Relaxed crystal structures

TmMnSi (Pnma), relaxed in r2SCAN:
{"group": "Pnma", "cell": {"a": 6.857, "b": 4.064, "c": 7.872}, "sites": [["Tm", "4c", 0.0197, 0.25, 0.1838], ["Mn", "4c", 0.1453, 0.25, 0.5632], ["Si", "4c", 0.2767, 0.25, 0.884]]}

YMnB (P4/nmm), relaxed in r2SCAN:
{"group": "P4/nmm", "origin": 2, "cell": {"a": 3.549, "c": 7.984}, "sites": [["Y", "2c", 0.25, 0.25, 0.3053], ["Mn", "2a", 0.75, 0.25, 0], ["B", "2c", 0.25, 0.25, 0.8559]]}

LaMnB (P4/nmm), relaxed in r2SCAN:
{"group": "P4/nmm", "origin": 2, "cell": {"a": 3.632, "c": 8.891}, "sites": [["La", "2c", 0.25, 0.25, 0.2888], ["Mn", "2a", 0.75, 0.25, 0], ["B", "2c", 0.25, 0.25, 0.878]]}

MnGaSi (I4/mmm), relaxed in r2SCAN:
{"group": "I4/mmm", "cell": {"a": 2.94, "c": 18.331}, "sites": [["Mn", "4e", 0, 0, 0.1537], ["Ga", "4e", 0, 0, 0.4311], ["Si", "4e", 0, 0, 0.2884]]}

MnGaSi (P4/nmm), relaxed in r2SCAN:
{"group": "P4/nmm", "origin": 2, "cell": {"a": 3.821, "c": 5.772}, "sites": [["Mn", "2a", 0.75, 0.25, 0], ["Ga", "2c", 0.25, 0.25, 0.311], ["Si", "2c", 0.25, 0.25, 0.7295]]}
